Relaxed point defects in CsIn8Lu9Se18 (C2/m)

Each is one defect in a periodic cell, named by the atoms that it adds and removes. Nearby atoms may have rearranged, and its site needn't be the most stable one. Unless it was free, the lattice is the bulk crystal's, which may come from another functional.

One Se vacancy (Cs2In16Lu18Se35, charge +2), relaxed in r2SCAN:
71
Lattice="0 12.1925 0 -10.5593 6.0962 -0.0014 -4.695 0 15.6408" pbc="T T T"
In -10.512 14.127 0.021
In -7.046 16.21 0
In -3.465 6.089 0.139
In -10.513 10.252 0.053
Cs -0.287 12.197 0.142
In -7.031 12.191 0.189
Se -2.271 4.058 2.316
Se -5.845 6.096 2.25
Se -2.27 8.12 2.304
Se -5.875 10.207 2.335
Se -5.862 14.18 2.328
Se -9.353 8.22 2.387
Se -9.353 12.187 2.374
Se -9.341 16.169 2.364
Lu -4.673 4.065 3.838
Lu -4.671 8.13 3.829
Lu -8.169 6.097 3.871
Lu -11.719 12.195 3.921
Lu -11.578 8.378 4.045
Lu -8.16 10.168 3.958
Lu -4.914 12.195 4.02
Lu -8.167 14.211 3.954
Lu -11.566 15.993 4.034
Se -10.599 6.095 5.209
Se -3.465 10.197 5.227
Se -3.478 2.016 5.266
Se -3.523 6.1 5.446
Se -6.995 4.082 5.465
Se -6.987 8.106 5.466
Se -10.5 10.243 5.596
Se -7.058 12.196 5.604
Se -10.496 14.145 5.596
In -5.853 6.096 7.549
Cs -2.33 12.184 7.753
In -2.417 4.103 7.919
In -2.417 8.093 7.93
In -5.848 2.105 7.954
In -9.328 4.098 7.966
In -9.329 8.101 7.961
In -5.85 10.095 7.979
In -9.379 12.201 7.996
Se -8.264 6.096 10.148
Se -8.229 10.131 10.099
Se -11.763 12.199 10.112
Se -8.233 14.258 10.103
Se -4.683 4.065 10.153
Se -4.681 8.129 10.154
Se -11.714 8.157 10.212
Se -4.734 12.193 10.193
Se -11.713 16.226 10.215
Lu -7.033 4.109 11.692
Lu -7.033 8.085 11.692
Lu -10.6 10.169 11.72
Lu -7.055 12.196 11.668
Lu -10.598 14.219 11.727
Lu -10.581 6.095 11.768
Lu -3.536 6.096 11.756
Lu -14.086 8.14 11.752
Lu -14.087 16.249 11.756
Se -5.941 2.078 13.23
Se -5.94 10.12 13.23
Se -9.371 4.025 13.32
Se -12.911 6.099 13.321
Se -5.878 6.099 13.293
Se -9.374 8.172 13.315
Se -12.91 10.169 13.302
Se -9.382 12.193 13.265
Se -12.914 14.222 13.305
In -8.265 10.118 15.209
In -8.272 14.263 15.218
In -11.746 8.163 15.623

One Se vacancy (Cs2In16Lu18Se35, charge -2), relaxed in r2SCAN:
71
Lattice="0 12.1925 0 -10.5593 6.0962 -0.0014 -4.695 0 15.6408" pbc="T T T"
In -6.131 4.169 0.06
In -7.394 8.584 0.06
In -10.502 10.185 0.397
In -2.874 2.671 1.016
In -2.8 5.372 1.254
Se -5.987 6.195 2.403
Se -2.399 8.145 2.414
Se -5.968 10.172 2.38
Se -2.418 12.17 2.395
Se -5.953 14.203 2.36
Se -9.384 8.153 2.492
Se -9.404 12.216 2.487
Se -9.371 16.21 2.456
Lu -4.768 4.116 3.841
Lu -11.732 8.076 3.945
Lu -4.769 8.16 3.926
Lu -4.76 12.204 3.878
Lu -11.731 16.258 3.921
Lu -8.24 6.061 3.986
Lu -8.229 10.185 4.008
Lu -11.716 12.279 4.015
Lu -8.23 14.248 3.985
Se -3.565 2.143 5.351
Se -3.58 10.142 5.419
Se -7.011 4.076 5.55
Se -10.567 6.1 5.481
Se -3.558 6.085 5.468
Se -10.663 10.159 5.461
Se -7.07 8.141 5.576
Se -7.042 12.21 5.559
Se -10.607 14.254 5.578
In -5.888 2.043 7.847
In -2.373 4.101 7.772
In -5.839 6.112 7.758
In -2.393 8.115 7.816
In -5.877 10.149 7.776
Cs -2.446 12.226 7.772
In -9.4 8.17 7.902
In -9.391 12.163 7.856
In -9.392 16.244 7.897
Se -4.678 4.048 9.985
Se -8.22 6.099 9.986
Se -4.682 8.17 10.038
Se -8.185 10.175 10.033
Se -11.705 12.211 9.986
Se -8.216 14.179 10.016
Se -11.689 8.172 10.08
Se -11.727 16.201 10.103
Se -4.758 12.165 10.173
Lu -7.018 4.03 11.604
Lu -10.544 6.092 11.649
Lu -3.509 6.115 11.559
Lu -7.04 8.101 11.607
Lu -10.526 10.161 11.613
Lu -3.517 2.028 11.651
Lu -7.042 12.203 11.711
Lu -10.555 14.216 11.668
Lu -14.067 16.251 11.707
Se -5.846 6.067 13.05
Se -9.341 4.064 13.069
Se -12.874 10.211 13.058
Se -5.856 2.073 13.153
Se -12.851 6.116 13.152
Se -9.362 8.137 13.176
Se -5.921 10.08 13.194
Se -9.403 12.175 13.234
Se -12.908 14.183 13.202
In -8.364 10.068 15.235
In -12.071 12.173 15.345
In -5.178 7.47 15.587
Cs -15.204 18.215 15.614

One Se vacancy (Cs2In16Lu18Se35, charge -1, atomic moments summing to 0.4 μB), relaxed in r2SCAN:
71
Lattice="0 12.1925 0 -10.5593 6.0962 -0.0014 -4.695 0 15.6408" pbc="T T T"
In -0.198 4.123 0.411
In -3.074 2.674 1.071
In -3.02 5.483 1.12
Se -5.9 6.131 2.324
Se -2.377 8.128 2.348
Se -5.929 10.162 2.33
Se -9.38 8.185 2.407
Se -9.413 12.206 2.384
Se -2.426 12.192 2.404
Se -5.918 14.202 2.352
Se -9.37 16.216 2.404
Lu -4.784 4.085 3.914
Lu -8.216 6.088 3.906
Lu -11.722 8.091 3.942
Lu -4.744 8.148 3.883
Lu -8.223 10.187 3.942
Lu -1.179 10.154 3.892
Lu -4.759 12.182 3.898
Lu -8.233 14.227 3.933
Lu -11.717 12.264 3.965
Se -3.563 2.119 5.379
Se -10.532 6.104 5.42
Se -3.546 6.082 5.438
Se -3.579 10.115 5.417
Se -10.636 10.173 5.431
Se -7.045 4.076 5.512
Se -7.059 8.139 5.508
Se -7.063 12.202 5.537
Se -10.596 14.237 5.516
In -5.891 10.13 7.743
In -2.357 4.117 7.826
In -5.836 6.118 7.755
In -9.415 12.158 7.847
Cs -2.395 12.206 7.776
In -5.89 2.048 7.857
In -2.385 8.079 7.851
In -9.382 8.189 7.915
In -9.391 16.234 7.912
Se -4.679 4.065 10.042
Se -8.221 6.099 10.006
Se -8.229 14.207 10.043
Se -4.681 8.137 10.076
Se -11.702 8.187 10.13
Se -8.212 10.165 10.066
Se -11.731 12.197 10.077
Se -11.725 16.186 10.123
Se -4.759 12.171 10.169
Lu -7.055 8.092 11.635
Lu -3.533 2.037 11.691
Lu -7.034 4.066 11.66
Lu -10.536 6.085 11.671
Lu -3.523 6.088 11.662
Lu -10.54 10.165 11.7
Lu -3.515 10.15 11.687
Lu -7.063 12.216 11.697
Lu -10.545 14.218 11.706
Se -5.891 2.079 13.149
Se -9.368 4.068 13.141
Se -12.851 6.093 13.178
Se -5.862 6.103 13.165
Se -9.373 8.122 13.237
Se -5.916 10.09 13.188
Se -12.89 10.173 13.216
Se -9.392 12.188 13.279
Se -12.914 14.21 13.255
In -8.292 10.077 15.319
In -4.81 7.898 15.395
In -11.805 12.167 15.442
In -11.194 4.072 15.554
In -11.724 8.203 15.614
Cs -4.721 12.2 15.601

One Se vacancy (Cs2In16Lu18Se35, charge -3, atomic moments summing to 0.4 μB), relaxed in r2SCAN:
71
Lattice="0 12.1925 0 -10.5593 6.0962 -0.0014 -4.695 0 15.6408" pbc="T T T"
In -3.404 1.971 0.048
In -7.408 8.725 0.028
Cs -10.446 18.163 0.001
In -5.643 4.18 0.321
In -0.771 6.992 0.322
In -10.484 10.098 0.33
In -2.475 4.293 1.724
Se -5.958 6.2 2.448
Se -2.367 8.2 2.445
Se -5.941 10.206 2.404
Se -2.382 12.243 2.428
Se -9.346 8.189 2.509
Se -5.981 14.269 2.494
Se -9.348 16.241 2.532
Se -9.341 12.285 2.581
Lu -1.213 2.128 3.861
Lu -4.749 4.147 3.929
Lu -4.735 8.175 3.908
Lu -4.742 12.246 3.893
Lu -11.728 16.313 3.94
Lu -8.221 6.105 4.022
Lu -8.199 10.228 4.041
Lu -11.741 12.258 3.991
Lu -8.225 14.296 4.091
Se -3.549 2.156 5.391
Se -3.582 10.171 5.413
Se -10.571 6.207 5.463
Se -3.543 6.157 5.537
Se -10.616 10.196 5.515
Se -7.04 8.185 5.591
Se -7.009 12.23 5.617
Se -10.624 14.286 5.626
Se -7.017 4.131 5.659
In -2.367 4.107 7.738
In -5.864 2.053 7.847
In -9.417 4.115 7.844
In -5.838 6.178 7.794
In -9.39 8.168 7.807
In -2.419 8.16 7.772
In -5.86 10.171 7.789
In -9.4 12.189 7.8
Cs -2.437 12.217 7.766
Se -11.744 12.244 9.921
Se -4.679 4.06 9.97
Se -8.232 6.137 9.979
Se -8.173 10.177 9.975
Se -8.213 14.218 9.955
Se -11.704 8.163 10.062
Se -4.701 8.209 10.057
Se -11.749 16.244 10.117
Se -4.752 12.191 10.16
Lu -10.531 10.172 11.521
Lu -3.518 2.045 11.642
Lu -7.029 4.077 11.555
Lu -3.535 6.141 11.554
Lu -7.059 8.118 11.621
Lu -7.065 12.211 11.642
Lu -10.567 14.236 11.6
Lu -10.529 6.106 11.66
Lu -3.523 10.175 11.726
Se -9.325 4.048 13.036
Se -5.87 6.073 13.029
Se -12.861 10.234 13.003
Se -5.895 2.084 13.15
Se -12.85 6.149 13.148
Se -9.441 12.177 13.089
Se -9.389 8.191 13.155
Se -5.95 10.138 13.169
Se -12.898 14.198 13.168
In -8.382 10.246 15.209
In -12.218 12.237 15.347

One Cs vacancy (CsIn16Lu18Se36, charge -1), relaxed in r2SCAN:
71
Lattice="0 12.1925 0 -10.5593 6.0962 -0.0014 -4.695 0 15.6408" pbc="T T T"
In -10.556 10.087 0.011
In -3.422 10.2 0.015
In -10.551 14.297 0.004
In -7.119 16.292 0
In -7.048 12.191 0.085
Se -2.332 4.074 2.315
Se -5.86 6.095 2.284
Se -2.335 8.112 2.314
Se -9.368 8.15 2.314
Se -5.887 10.162 2.327
Se -2.35 12.191 2.311
Se -5.887 14.219 2.327
Se -9.365 16.229 2.31
Se -9.375 12.19 2.359
Lu -8.201 6.096 3.845
Lu -1.16 2.03 3.855
Lu -4.695 4.071 3.863
Lu -4.696 8.121 3.863
Lu -8.218 10.151 3.918
Lu -1.16 10.161 3.85
Lu -11.727 12.19 3.899
Lu -4.685 12.191 3.871
Lu -8.218 14.23 3.916
Se -3.541 2.085 5.408
Se -10.502 6.094 5.392
Se -3.538 10.104 5.405
Se -7.027 4.075 5.483
Se -3.522 6.098 5.465
Se -7.025 8.116 5.485
Se -10.574 10.156 5.486
Se -7.026 12.192 5.511
Se -10.575 14.228 5.485
In -5.9 2.062 7.799
In -5.859 6.093 7.77
In -2.345 8.08 7.81
In -9.356 8.155 7.848
In -5.894 10.131 7.791
In -12.904 10.207 7.827
Cs -2.347 12.192 7.816
In -9.349 16.226 7.829
In -9.388 12.193 7.869
Se -4.673 4.058 10.147
Se -8.223 6.094 10.123
Se -4.674 8.128 10.146
Se -8.223 10.169 10.149
Se -11.712 8.182 10.229
Se -11.728 12.188 10.167
Se -4.745 12.193 10.238
Se -8.22 14.212 10.15
Se -11.707 16.2 10.223
Lu -7.028 4.058 11.719
Lu -3.524 6.095 11.735
Lu -7.028 8.135 11.717
Lu -10.565 6.095 11.763
Lu -14.091 8.124 11.784
Lu -10.553 10.167 11.773
Lu -7.043 12.188 11.789
Lu -10.554 14.214 11.768
Lu -14.09 16.256 11.778
Se -5.885 2.057 13.326
Se -9.361 4.066 13.305
Se -12.899 6.095 13.323
Se -5.873 6.097 13.277
Se -9.36 8.123 13.306
Se -5.881 10.134 13.322
Se -12.914 10.174 13.319
Se -9.387 12.194 13.349
Se -12.914 14.211 13.318
In -8.195 6.095 15.533
In -8.126 1.995 15.62
In -11.815 8.091 15.638

One Lu vacancy (Cs2In16Lu17Se36, charge -3), relaxed in r2SCAN:
71
Lattice="0 12.1925 0 -10.5593 6.0962 -0.0014 -4.695 0 15.6408" pbc="T T T"
Cs -0.02 0.026 0.009
In -3.535 6.199 0.204
In -3.477 2.027 0.326
In -10.557 10.15 0.323
In -6.982 8.198 0.406
In -3.596 10.101 0.394
Se -2.406 4.204 2.182
Se -9.229 8.205 2.327
Se -9.389 12.147 2.327
Se -2.483 12.072 2.311
Se -5.845 14.207 2.283
Se -5.86 6.13 2.35
Se -2.36 8.129 2.411
Se -5.87 10.142 2.436
Se -9.367 16.219 2.357
Lu -4.64 4.049 3.84
Lu -8.211 14.209 3.826
Lu -1.17 6.033 3.896
Lu -8.247 6.121 3.886
Lu -4.658 12.218 3.941
Lu -11.729 16.308 3.914
Lu -4.686 8.109 3.997
Lu -8.252 10.151 3.972
Se -7.017 4.051 5.382
Se -10.547 14.21 5.403
Se -3.679 2.113 5.5
Se -10.41 5.961 5.533
Se -3.501 6.047 5.475
Se -7.056 8.119 5.537
Se -3.535 10.124 5.468
Se -7.049 12.231 5.478
Se -10.501 10.296 5.608
In -5.928 14.295 7.432
In -9.3 16.169 7.431
In -2.339 4.056 7.493
In -9.431 8.122 7.482
In -9.373 12.279 7.618
Cs -12.884 6.136 7.805
In -5.884 5.998 8.031
In -5.942 10.211 8.03
In -12.782 14.152 8.082
Se -8.195 6.059 10.08
Se -4.662 8.114 10.1
Se -8.206 10.193 10.12
Se -4.696 4.075 10.165
Se -11.727 8.18 10.213
Se -11.73 12.221 10.195
Se -4.746 12.182 10.227
Se -11.713 16.172 10.216
Se -8.231 14.217 10.265
Lu -7.054 4.06 11.726
Lu -10.518 6.118 11.695
Lu -7.088 8.104 11.661
Lu -14.078 8.151 11.731
Lu -10.544 10.153 11.738
Lu -3.518 10.168 11.719
Lu -14.077 12.153 11.73
Lu -7.077 12.211 11.761
Lu -10.512 14.204 11.791
Se -5.872 2.084 13.249
Se -12.85 6.077 13.226
Se -9.362 8.125 13.194
Se -5.879 10.072 13.227
Se -9.394 4.098 13.335
Se -5.866 6.126 13.266
Se -12.901 10.174 13.298
Se -9.399 12.162 13.369
Se -12.936 14.216 13.355
In -11.648 4.113 15.427
In -4.814 8.061 15.358
In -11.709 12.098 15.425

One In vacancy (Cs2In15Lu18Se36, charge -1), relaxed in r2SCAN:
71
Lattice="0 12.1925 0 -10.5593 6.0962 -0.0014 -4.695 0 15.6408" pbc="T T T"
In -7.009 8.16 0.006
In -3.552 10.134 0.004
In -10.551 14.159 0.005
Cs -10.559 18.282 0
In -7.052 12.201 0.076
Se -2.339 4.061 2.307
Se -5.87 6.085 2.268
Se -2.332 8.117 2.289
Se -5.893 10.174 2.323
Se -5.886 14.214 2.338
Se -9.351 8.193 2.385
Se -9.365 12.187 2.353
Se -2.415 12.198 2.384
Se -9.334 16.182 2.368
Lu -4.692 4.076 3.87
Lu -8.194 6.099 3.897
Lu -11.725 8.136 3.923
Lu -4.704 8.114 3.867
Lu -11.726 12.176 3.909
Lu -4.71 12.189 3.927
Lu -11.722 16.251 3.893
Lu -8.223 10.159 3.978
Lu -8.215 14.208 3.952
Se -3.559 2.094 5.429
Se -10.501 6.078 5.391
Se -3.541 10.097 5.419
Se -7.021 4.071 5.486
Se -3.525 6.099 5.451
Se -7.01 8.113 5.475
Se -10.583 10.166 5.5
Se -7.033 12.192 5.538
Se -10.581 14.22 5.487
In -5.9 2.067 7.844
In -9.345 4.11 7.804
Cs -12.846 6.135 7.818
In -5.942 6.147 7.765
In -2.346 8.067 7.774
In -5.996 10.069 7.808
In -12.829 10.189 7.833
In -9.4 12.083 7.905
Se -8.224 6.094 10.103
Se -4.683 8.121 10.141
Se -8.231 14.215 10.15
Se -4.683 4.068 10.154
Se -11.717 8.202 10.239
Se -8.239 10.178 10.161
Se -11.729 12.191 10.187
Se -4.744 12.204 10.224
Se -11.7 16.194 10.206
Lu -7.058 4.09 11.683
Lu -10.54 6.107 11.7
Lu -3.527 6.098 11.735
Lu -14.07 8.146 11.743
Lu -7.06 8.119 11.669
Lu -3.521 10.154 11.725
Lu -7.067 12.182 11.74
Lu -10.554 10.168 11.77
Lu -10.557 14.218 11.764
Se -5.897 10.088 13.25
Se -5.912 2.103 13.268
Se -9.381 4.073 13.315
Se -12.844 6.085 13.257
Se -5.878 6.104 13.289
Se -9.367 8.12 13.323
Se -12.92 10.184 13.35
Se -12.92 14.222 13.317
Se -9.39 12.203 13.363
In -8.253 2.069 15.63
In -4.703 4.128 15.614
In -8.202 6.087 15.584
In -11.696 16.215 15.627

One interstitial Se atom (Cs2In16Lu18Se37, charge -2), relaxed in r2SCAN:
73
Lattice="0 12.1925 0 -10.5593 6.0962 -0.0014 -4.695 0 15.6408" pbc="T T T"
In -2.925 5.77 0.001
Cs -0.042 12.09 0.065
In -7.679 8.732 0.26
Se -5.196 7.442 0.446
In -10.417 14.062 0.414
In -3.675 14.159 0.567
Se -2.225 7.957 2.35
Se -6.082 10.195 2.399
Se -9.452 12.06 2.492
Se -2.453 12.128 2.539
Se -5.94 14.084 2.521
Se -9.441 16.074 2.544
Se -2.46 3.856 2.595
Se -6.164 5.552 2.735
Se -9.457 7.96 2.668
Lu -4.854 7.873 3.415
Lu -1.235 5.952 4.021
Lu -1.262 10.007 3.984
Lu -4.799 12.049 4.026
Lu -1.248 1.889 4.149
Lu -8.292 10.043 4.081
Lu -8.283 14.074 4.065
Lu -4.773 3.857 4.205
Lu -8.337 5.906 4.209
Se -3.708 9.813 5.287
Se -3.612 6.059 5.463
Se -7.01 8.009 5.501
Se -7.107 12.056 5.644
Se -10.662 14.091 5.574
Se -3.611 1.863 5.683
Se -10.67 5.904 5.658
Se -10.63 10.07 5.67
Se -7.155 3.835 5.837
In -2.458 7.948 7.601
In -5.94 9.976 7.609
In -5.856 6.06 7.772
In -2.387 4.084 7.854
In -9.385 8.1 7.87
Cs -2.576 11.79 7.879
In -9.474 16.086 7.948
In -9.371 12.261 7.954
In -5.935 14.079 7.975
Se -8.182 6.085 9.994
Se -11.733 8.181 10.027
Se -8.143 10.294 10.001
Se -4.672 4.09 10.06
Se -4.591 8.245 10.055
Se -11.665 12.321 10.054
Se -8.182 14.25 10.213
Se -4.739 12.232 10.322
Se -11.664 16.231 10.301
Lu -6.979 8.188 11.517
Lu -10.514 10.229 11.545
Lu -14.02 12.304 11.576
Lu -6.988 4.143 11.663
Lu -10.497 6.164 11.665
Lu -14.055 8.197 11.688
Lu -7.036 12.221 11.807
Lu -10.503 14.275 11.816
Lu -14.041 16.294 11.796
Se -9.284 8.255 12.946
Se -5.787 6.197 13.083
Se -12.849 10.297 13.096
Se -12.81 6.217 13.241
Se -5.888 10.098 13.206
Se -5.832 2.175 13.283
Se -9.291 4.191 13.276
Se -9.411 12.179 13.287
Se -12.871 14.236 13.296
In -4.751 4.128 15.389
In -8.405 9.834 15.448
In -11.739 12.284 15.378
In -11.327 4.71 15.523

One interstitial Se atom (Cs2In16Lu18Se37, charge -1, atomic moments summing to 0.7 μB), relaxed in r2SCAN:
73
Lattice="0 12.1925 0 -10.5593 6.0962 -0.0014 -4.695 0 15.6408" pbc="T T T"
Se -5.377 7.158 0.029
Cs -0.049 12.112 0.043
In -3.773 9.714 0.107
In -7.693 8.823 0.317
In -10.502 14.074 0.441
In -3.647 14.168 0.517
Se -2.36 7.997 2.429
Se -5.953 10.053 2.474
Se -9.439 12.079 2.476
Se -2.44 12.134 2.52
Se -5.901 14.14 2.469
Se -9.407 16.116 2.499
Se -2.411 3.904 2.576
Se -5.962 5.917 2.647
Se -9.424 8.01 2.64
Lu -4.755 7.998 3.985
Lu -1.213 10.051 3.992
Lu -11.77 12.077 4.037
Lu -4.78 12.103 4.006
Lu -8.25 14.112 4.017
Lu -4.757 3.955 4.095
Lu -8.252 5.965 4.121
Lu -11.788 8.016 4.12
Lu -8.262 10.074 4.088
Se -3.598 9.999 5.476
Se -3.621 1.956 5.604
Se -10.575 5.952 5.595
Se -3.538 6.029 5.621
Se -7.06 8.056 5.649
Se -10.598 10.091 5.648
Se -7.087 12.108 5.601
Se -10.61 14.126 5.553
Se -7.1 3.913 5.686
In -5.883 6.036 7.813
In -2.342 8.061 7.773
In -5.924 10.135 7.828
In -2.363 4.038 7.861
In -9.408 8.097 7.89
Cs -2.44 12.033 7.896
In -9.379 12.213 7.89
In -5.937 14.14 7.905
In -9.412 16.129 7.921
Se -4.694 4.039 10.049
Se -8.221 6.061 10.02
Se -4.65 8.189 10.008
Se -8.19 10.227 10.043
Se -11.689 12.252 10.036
Se -11.733 8.168 10.125
Se -8.21 14.2 10.174
Se -11.687 16.178 10.246
Se -4.782 12.193 10.264
Lu -3.495 6.153 11.538
Lu -7.022 4.079 11.641
Lu -7.003 8.145 11.555
Lu -10.548 10.205 11.603
Lu -3.529 2.046 11.69
Lu -10.531 6.105 11.669
Lu -3.529 10.154 11.749
Lu -7.065 12.185 11.802
Lu -10.526 14.205 11.77
Se -9.32 8.2 13.013
Se -5.808 6.138 13.067
Se -12.91 10.267 13.085
Se -12.863 6.121 13.203
Se -5.903 10.072 13.202
Se -5.862 2.136 13.264
Se -9.338 4.104 13.258
Se -9.429 12.159 13.316
Se -12.907 14.185 13.254
In -11.786 12.22 15.225
In -4.759 4.121 15.403
In -11.468 4.478 15.412
In -7.631 5.656 15.549

One interstitial Cs atom (Cs3In16Lu18Se36, charge +1), relaxed in r2SCAN:
73
Lattice="0 12.1925 0 -10.5593 6.0962 -0.0014 -4.695 0 15.6408" pbc="T T T"
Cs -3.677 10.219 0.01
Cs -10.558 18.275 0.016
In -3.528 6.195 0.341
In -10.569 10.419 0.414
In -7.162 8.315 0.464
In -8.237 14.719 0.7
Se -2.43 4.198 2.334
Se -5.998 6.244 2.442
Se -2.458 8.169 2.484
Se -9.439 8.283 2.458
Se -6.053 10.217 2.464
Se -9.458 12.328 2.5
Se -2.465 12.279 2.471
Se -6.039 14.325 2.464
Se -9.462 16.317 2.627
Lu -1.303 2.12 3.942
Lu -4.819 4.176 3.936
Lu -4.82 12.274 3.94
Lu -1.27 6.194 4.017
Lu -4.813 8.215 4.027
Lu -1.32 10.237 4.03
Lu -8.283 6.203 4.083
Lu -8.313 10.281 4.067
Lu -8.306 14.296 4.202
Se -3.669 2.183 5.416
Se -3.63 6.145 5.539
Se -10.63 6.212 5.499
Se -10.7 10.222 5.544
Se -3.681 10.208 5.507
Se -7.086 4.172 5.628
Se -7.148 8.223 5.637
Se -7.1 12.257 5.634
Se -10.704 14.29 5.643
In -2.456 4.123 7.734
Cs -2.526 0.119 7.809
In -5.918 6.144 7.81
In -2.484 8.126 7.807
In -9.491 8.209 7.802
In -9.495 12.17 7.841
In -5.973 14.28 7.82
In -9.488 16.298 7.818
In -5.994 10.206 7.896
Se -8.29 6.081 9.987
Se -4.806 8.127 10.036
Se -11.818 12.121 10.002
Se -8.285 14.179 10.02
Se -11.804 16.213 10.045
Se -4.767 3.983 10.054
Se -8.308 10.174 10.104
Se -11.838 8.192 10.168
Se -4.843 12.195 10.224
Lu -3.619 6.048 11.533
Lu -10.673 14.174 11.499
Lu -7.113 4.033 11.553
Lu -10.613 6.116 11.57
Lu -7.169 8.088 11.598
Lu -3.594 10.117 11.601
Lu -3.616 2.028 11.729
Lu -10.639 10.117 11.68
Lu -7.153 12.187 11.68
Se -9.469 3.994 13.075
Se -5.954 6.051 13.104
Se -13.004 14.134 13.053
Se -6.034 2.069 13.227
Se -12.91 6.025 13.156
Se -9.474 8.062 13.175
Se -5.922 10.054 13.175
Se -13.008 10.193 13.222
Se -9.539 12.265 13.199
In -11.874 12.116 15.04
In -5.107 7.918 15.073
In -11.228 4.774 15.191
In -8.33 2.221 15.283

One interstitial Lu atom (Cs2In16Lu19Se36, charge +3), relaxed in r2SCAN:
73
Lattice="0 12.1925 0 -10.5593 6.0962 -0.0014 -4.695 0 15.6408" pbc="T T T"
Cs -10.53 6.145 0.011
In -3.53 6.085 0.244
In -3.566 2.056 0.327
In -7.008 4.039 0.286
Lu -8.223 10.159 0.764
Se -2.359 4.071 2.291
Se -5.88 6.086 2.284
Se -2.35 8.103 2.268
Se -5.9 14.222 2.336
Se -9.314 8.253 2.443
Se -5.978 10.174 2.381
Se -9.327 12.121 2.39
Se -2.431 12.214 2.361
Se -9.325 16.184 2.362
Lu -1.218 2.057 3.931
Lu -4.703 4.078 3.907
Lu -8.18 6.064 3.934
Lu -1.189 6.086 3.907
Lu -4.693 8.096 3.876
Lu -1.173 10.153 3.861
Lu -4.717 12.216 3.94
Lu -8.208 14.218 3.979
Lu -8.223 10.165 4.239
Se -3.567 2.093 5.421
Se -10.523 6.104 5.357
Se -3.524 6.106 5.437
Se -3.553 10.103 5.378
Se -10.592 14.217 5.442
Se -7.03 4.065 5.51
Se -10.645 10.173 5.54
Se -6.993 8.073 5.563
Se -7.015 12.232 5.618
In -2.346 8.053 7.701
In -5.828 10.109 7.728
Cs -2.344 0.011 7.795
In -5.799 6.057 7.791
In -9.375 16.228 7.751
In -5.849 2.083 7.865
In -9.399 8.155 7.882
In -9.448 12.215 7.895
In -12.921 10.216 7.974
Se -8.2 6.122 10.039
Se -8.245 10.172 10.145
Se -8.205 14.193 10.092
Se -4.652 4.071 10.183
Se -4.664 8.097 10.164
Se -11.722 8.21 10.227
Se -11.737 12.173 10.197
Se -4.725 12.209 10.245
Se -11.735 16.188 10.169
Lu -7.099 4.083 11.626
Lu -10.518 6.04 11.644
Lu -7.029 8.138 11.64
Lu -3.522 2.042 11.721
Lu -3.533 10.142 11.704
Lu -10.543 10.183 11.74
Lu -14.074 12.2 11.716
Lu -7.05 12.178 11.707
Lu -10.519 14.26 11.701
Se -5.922 2.111 13.23
Se -9.362 4.082 13.249
Se -12.824 6.091 13.227
Se -5.894 6.094 13.262
Se -9.364 8.105 13.275
Se -5.906 10.097 13.262
Se -9.377 12.208 13.326
Se -12.89 14.219 13.31
Se -12.91 10.167 13.487
In -5.22 4.098 15.083
In -11.459 7.711 15.059
In -11.468 12.659 15.183
In -4.705 8.085 15.589
In -8.229 10.123 15.593

One interstitial Lu atom (Cs2In16Lu19Se36, charge +2, atomic moments summing to 0.5 μB), relaxed in r2SCAN:
73
Lattice="0 12.1925 0 -10.5593 6.0962 -0.0014 -4.695 0 15.6408" pbc="T T T"
Cs -0.002 0.054 0.003
In -7.003 3.993 0.312
In -3.5 6.082 0.279
Lu -8.283 10.278 0.652
Se -5.877 6.095 2.298
Se -2.372 8.121 2.288
Se -2.399 4.134 2.436
Se -9.324 8.305 2.4
Se -6.014 10.205 2.355
Se -9.349 12.16 2.396
Se -2.452 12.236 2.366
Se -9.332 16.205 2.381
Se -5.927 14.288 2.488
Lu -1.204 10.191 3.846
Lu -1.229 2.071 3.921
Lu -8.194 6.106 3.914
Lu -4.722 8.129 3.874
Lu -4.723 4.119 3.993
Lu -1.204 6.125 3.956
Lu -4.724 12.243 3.95
Lu -8.229 14.25 4.03
Lu -8.237 10.192 4.199
Se -10.522 6.126 5.344
Se -3.574 10.117 5.382
Se -3.559 2.101 5.469
Se -3.541 6.17 5.497
Se -7.017 8.106 5.548
Se -10.617 14.266 5.484
Se -7.073 4.12 5.558
Se -10.636 10.183 5.554
Se -7.032 12.233 5.636
In -2.358 8.073 7.731
In -5.845 2.072 7.844
In -5.822 6.088 7.808
In -9.381 8.132 7.832
In -5.836 10.101 7.763
In -9.369 16.221 7.791
Cs -12.859 18.264 7.794
In -12.906 10.205 7.935
In -9.443 12.197 7.865
Se -8.198 6.083 10.046
Se -8.217 10.102 10.104
Se -8.21 14.179 10.057
Se -4.619 4.055 10.157
Se -4.651 8.068 10.177
Se -11.697 8.178 10.216
Se -11.737 12.132 10.193
Se -4.69 12.148 10.204
Se -11.703 16.157 10.188
Lu -7.048 4.041 11.59
Lu -10.512 6.038 11.642
Lu -7.029 12.133 11.637
Lu -14.062 8.096 11.692
Lu -7.016 8.075 11.661
Lu -10.51 10.143 11.727
Lu -10.519 14.191 11.693
Lu -14.059 16.192 11.719
Lu -14.059 12.169 11.751
Se -5.892 2.034 13.129
Se -9.343 4.048 13.204
Se -12.809 6.068 13.231
Se -5.891 10.07 13.239
Se -9.314 12.146 13.245
Se -5.879 6.031 13.269
Se -9.355 8.073 13.284
Se -12.861 14.181 13.326
Se -12.888 10.118 13.446
In -11.475 7.732 15.094
In -5.507 3.936 15.317
In -11.16 12.802 15.436
In -8.382 2.316 15.462
In -4.675 8.025 15.482
In -8.234 10.166 15.62
